Relaxed structures: CN

In CN, one C atom in 16 was replaced by Co, Zn or Br. All runs used one cell of 32 atoms, in which the atoms and the lattice relaxed.

Co substituting for C in CN (Pnnm), 1 in 16, spin-polarized, relaxed in HSE06:
32
Lattice="-3.9774 0.0633 -4.7634 3.9774 -0.0633 -4.7634 4.0636 -5.4476 0" pbc="T T T"
C 2.193 -3.442 -8.326
C 1.858 -1.925 -8.289
N 3.024 -3.724 -7.163
C 4.258 -4.62 -7.124
N 1.078 -1.594 -7.126
C -0.134 -0.767 -7.124
N 1.087 -4.37 -6.05
C 2.216 -3.525 -5.98
C 1.786 -1.928 -5.95
N -0.921 -1.027 -5.956
N 4.969 -4.359 -5.936
N 3.11 -1.135 -5.929
Co 0.002 -4.907 -4.763
C 4.216 -4.615 -4.763
N 2.977 -3.759 -4.763
N -1.101 -3.501 -4.763
N 5.122 -1.837 -4.763
N 1.069 -1.611 -4.763
C 3.868 -1.339 -4.763
C -0.18 -0.761 -4.763
N 4.969 -4.359 -3.591
C 1.786 -1.928 -3.576
N 3.11 -1.135 -3.598
N -0.921 -1.027 -3.57
N 1.087 -4.37 -3.477
C 2.216 -3.525 -3.547
C 4.258 -4.62 -2.403
N 3.024 -3.724 -2.364
N 1.078 -1.594 -2.401
C -0.134 -0.767 -2.402
C 2.193 -3.442 -1.201
C 1.858 -1.925 -1.238

Co substituting for C in CN (Pnnm), 1 in 16, spin-polarized, relaxed in PBEsol:
32
Lattice="-3.9889 0.0663 -4.7724 3.9889 -0.0663 -4.7724 4.0789 -5.4786 0" pbc="T T T"
C 2.211 -3.465 -8.34
C 1.861 -1.939 -8.306
N 3.04 -3.743 -7.174
C 4.28 -4.65 -7.138
N 1.073 -1.612 -7.142
C -0.139 -0.771 -7.138
N 1.097 -4.398 -6.057
C 2.228 -3.543 -5.988
C 1.784 -1.937 -5.963
N -0.929 -1.025 -5.967
N 4.995 -4.391 -5.945
N 3.114 -1.126 -5.94
Co -0.004 -4.932 -4.772
C 4.236 -4.639 -4.772
N 2.993 -3.774 -4.772
N -1.086 -3.51 -4.772
N 5.131 -1.878 -4.772
N 1.066 -1.626 -4.772
C 3.884 -1.337 -4.772
C -0.187 -0.763 -4.772
N 4.995 -4.391 -3.6
C 2.228 -3.543 -3.557
C 1.784 -1.937 -3.582
N 3.114 -1.126 -3.605
N -0.929 -1.025 -3.578
N 1.097 -4.398 -3.488
C 4.28 -4.65 -2.407
N 3.04 -3.743 -2.371
N 1.073 -1.612 -2.403
C -0.139 -0.771 -2.407
C 2.211 -3.465 -1.205
C 1.861 -1.939 -1.239

Co substituting for C in CN (Pnnm), 1 in 16, spin-polarized, relaxed in r2SCAN:
32
Lattice="-3.9957 0.0647 -4.7765 3.9957 -0.0647 -4.7765 4.0834 -5.493 0" pbc="T T T"
C 2.213 -3.468 -8.35
C 1.857 -1.945 -8.313
N 3.047 -3.746 -7.183
C 4.295 -4.666 -7.142
N 1.072 -1.621 -7.145
C -0.143 -0.773 -7.144
N 1.105 -4.416 -6.069
C 2.233 -3.554 -5.996
C 1.782 -1.95 -5.967
N -0.936 -1.026 -5.973
N 5.003 -4.406 -5.949
N 3.117 -1.129 -5.946
Co 0.007 -4.929 -4.777
C 4.243 -4.656 -4.777
N 2.997 -3.788 -4.777
N -1.094 -3.521 -4.777
N 5.131 -1.872 -4.777
N 1.064 -1.637 -4.777
C 3.89 -1.317 -4.777
C -0.194 -0.764 -4.777
N 5.003 -4.406 -3.604
C 2.233 -3.554 -3.557
C 1.782 -1.95 -3.586
N 3.117 -1.129 -3.607
N -0.936 -1.026 -3.58
N 1.105 -4.416 -3.484
C 4.295 -4.666 -2.411
N 3.047 -3.746 -2.37
N 1.072 -1.621 -2.408
C -0.143 -0.773 -2.409
C 2.213 -3.468 -1.203
C 1.857 -1.945 -1.24

Co substituting for C in CN (Pnnm), 1 in 16, spin-polarized, relaxed in r2SCAN+rVV10:
32
Lattice="-3.9906 0.0643 -4.7741 3.9906 -0.0643 -4.7741 4.078 -5.4761 0" pbc="T T T"
C 2.213 -3.457 -8.345
C 1.852 -1.939 -8.308
N 3.048 -3.732 -7.179
C 4.291 -4.652 -7.139
N 1.066 -1.618 -7.142
C -0.145 -0.769 -7.14
N 1.108 -4.407 -6.065
C 2.232 -3.543 -5.993
C 1.777 -1.944 -5.964
N -0.94 -1.019 -5.97
N 5.002 -4.396 -5.946
N 3.108 -1.123 -5.943
Co 0.007 -4.917 -4.774
C 4.241 -4.642 -4.774
N 2.997 -3.773 -4.774
N -1.086 -3.505 -4.774
N 5.121 -1.869 -4.774
N 1.058 -1.634 -4.774
C 3.88 -1.319 -4.774
C -0.196 -0.761 -4.774
N 5.002 -4.396 -3.602
C 2.232 -3.543 -3.555
C 1.777 -1.944 -3.584
N 3.108 -1.123 -3.606
N -0.94 -1.019 -3.579
N 1.108 -4.407 -3.483
C 4.291 -4.652 -2.409
N 3.048 -3.732 -2.369
N 1.066 -1.618 -2.406
C -0.145 -0.769 -2.408
C 2.213 -3.457 -1.203
C 1.852 -1.939 -1.24

Zn substituting for C in CN (Pnnm), 1 in 16, relaxed in HSE06:
32
Lattice="-4.0133 0.0454 -4.8046 4.0133 -0.0454 -4.8046 4.0742 -5.3989 0" pbc="T T T"
C 2.16 -3.403 -8.41
C 1.85 -1.871 -8.354
N 3.056 -3.642 -7.258
C 4.293 -4.575 -7.181
N 1.089 -1.557 -7.178
C -0.149 -0.779 -7.191
N 1.163 -4.399 -6.202
C 2.221 -3.511 -6.075
N 4.963 -4.304 -5.975
C 1.782 -1.923 -6.005
N 3.144 -1.199 -5.98
N -0.932 -1.042 -6.007
Zn 0.087 -4.672 -4.805
C 4.221 -4.566 -4.805
N 2.978 -3.704 -4.805
N -1.204 -3.482 -4.805
N 5.138 -1.674 -4.805
N 1.065 -1.614 -4.805
C 3.82 -1.497 -4.805
C -0.197 -0.764 -4.805
N 4.963 -4.304 -3.634
C 1.782 -1.923 -3.604
N 3.144 -1.199 -3.629
N -0.932 -1.042 -3.602
C 2.221 -3.511 -3.535
N 1.163 -4.399 -3.407
C 4.293 -4.575 -2.428
N 3.056 -3.642 -2.352
N 1.089 -1.557 -2.431
C -0.149 -0.779 -2.418
C 1.85 -1.871 -1.255
C 2.16 -3.403 -1.199

Zn substituting for C in CN (Pnnm), 1 in 16, relaxed in PBEsol:
32
Lattice="-4.0317 0.0462 -4.8123 4.0317 -0.0462 -4.8123 4.0938 -5.4172 0" pbc="T T T"
C 2.177 -3.418 -8.422
C 1.854 -1.879 -8.37
N 3.074 -3.649 -7.268
C 4.322 -4.594 -7.191
N 1.086 -1.574 -7.19
C -0.156 -0.784 -7.203
N 1.175 -4.421 -6.213
C 2.238 -3.531 -6.081
N 4.993 -4.325 -5.983
C 1.781 -1.929 -6.014
N 3.153 -1.187 -5.995
N -0.942 -1.04 -6.017
Zn 0.099 -4.677 -4.812
C 4.245 -4.58 -4.812
N 2.992 -3.723 -4.812
N -1.199 -3.494 -4.812
N 5.162 -1.693 -4.812
N 1.065 -1.626 -4.812
C 3.837 -1.454 -4.812
C -0.207 -0.766 -4.812
N 4.993 -4.325 -3.642
C 1.781 -1.929 -3.61
N 3.153 -1.187 -3.63
N -0.942 -1.04 -3.608
C 2.238 -3.531 -3.543
N 1.175 -4.421 -3.411
C 4.322 -4.594 -2.433
N 3.074 -3.649 -2.357
N 1.086 -1.574 -2.434
C -0.156 -0.784 -2.422
C 1.854 -1.879 -1.254
C 2.177 -3.418 -1.202

Zn substituting for C in CN (Pnnm), 1 in 16, relaxed in r2SCAN:
32
Lattice="-4.0406 0.0502 -4.813 4.0406 -0.0502 -4.813 4.1078 -5.4435 0" pbc="T T T"
C 2.188 -3.427 -8.427
C 1.859 -1.891 -8.369
N 3.081 -3.665 -7.269
C 4.351 -4.624 -7.192
N 1.089 -1.585 -7.188
C -0.152 -0.786 -7.204
N 1.179 -4.438 -6.208
C 2.244 -3.549 -6.084
N 5.01 -4.348 -5.983
C 1.777 -1.948 -6.013
N 3.167 -1.187 -5.99
N -0.946 -1.04 -6.02
Zn 0.086 -4.705 -4.813
C 4.26 -4.605 -4.813
N 3.003 -3.744 -4.813
N -1.195 -3.501 -4.813
N 5.173 -1.699 -4.813
N 1.066 -1.639 -4.813
C 3.853 -1.464 -4.813
C -0.214 -0.765 -4.813
N 5.01 -4.348 -3.643
C 1.777 -1.948 -3.613
N 3.167 -1.187 -3.636
N -0.946 -1.04 -3.606
C 2.244 -3.549 -3.542
N 1.179 -4.438 -3.418
C 4.351 -4.624 -2.434
N 3.081 -3.665 -2.357
N 1.089 -1.585 -2.438
C -0.152 -0.786 -2.422
C 1.859 -1.891 -1.257
C 2.188 -3.427 -1.199

Zn substituting for C in CN (Pnnm), 1 in 16, relaxed in r2SCAN+rVV10:
32
Lattice="-4.0339 0.0488 -4.811 4.0339 -0.0488 -4.811 4.0995 -5.4216 0" pbc="T T T"
C 2.187 -3.413 -8.423
C 1.853 -1.883 -8.365
N 3.082 -3.647 -7.266
C 4.341 -4.604 -7.19
N 1.082 -1.581 -7.186
C -0.156 -0.781 -7.201
N 1.181 -4.426 -6.206
C 2.241 -3.533 -6.081
N 5.006 -4.335 -5.98
C 1.773 -1.94 -6.011
N 3.154 -1.179 -5.987
N -0.949 -1.031 -6.017
Zn 0.089 -4.69 -4.811
C 4.256 -4.587 -4.811
N 3.001 -3.723 -4.811
N -1.188 -3.485 -4.811
N 5.16 -1.693 -4.811
N 1.059 -1.636 -4.811
C 3.84 -1.465 -4.811
C -0.214 -0.761 -4.811
N 5.006 -4.335 -3.641
C 1.773 -1.94 -3.611
N 3.154 -1.179 -3.635
N -0.949 -1.031 -3.605
C 2.241 -3.533 -3.541
N 1.181 -4.426 -3.416
C 4.341 -4.604 -2.432
N 3.082 -3.647 -2.356
N 1.082 -1.581 -2.436
C -0.156 -0.781 -2.421
C 1.853 -1.883 -1.256
C 2.187 -3.413 -1.199
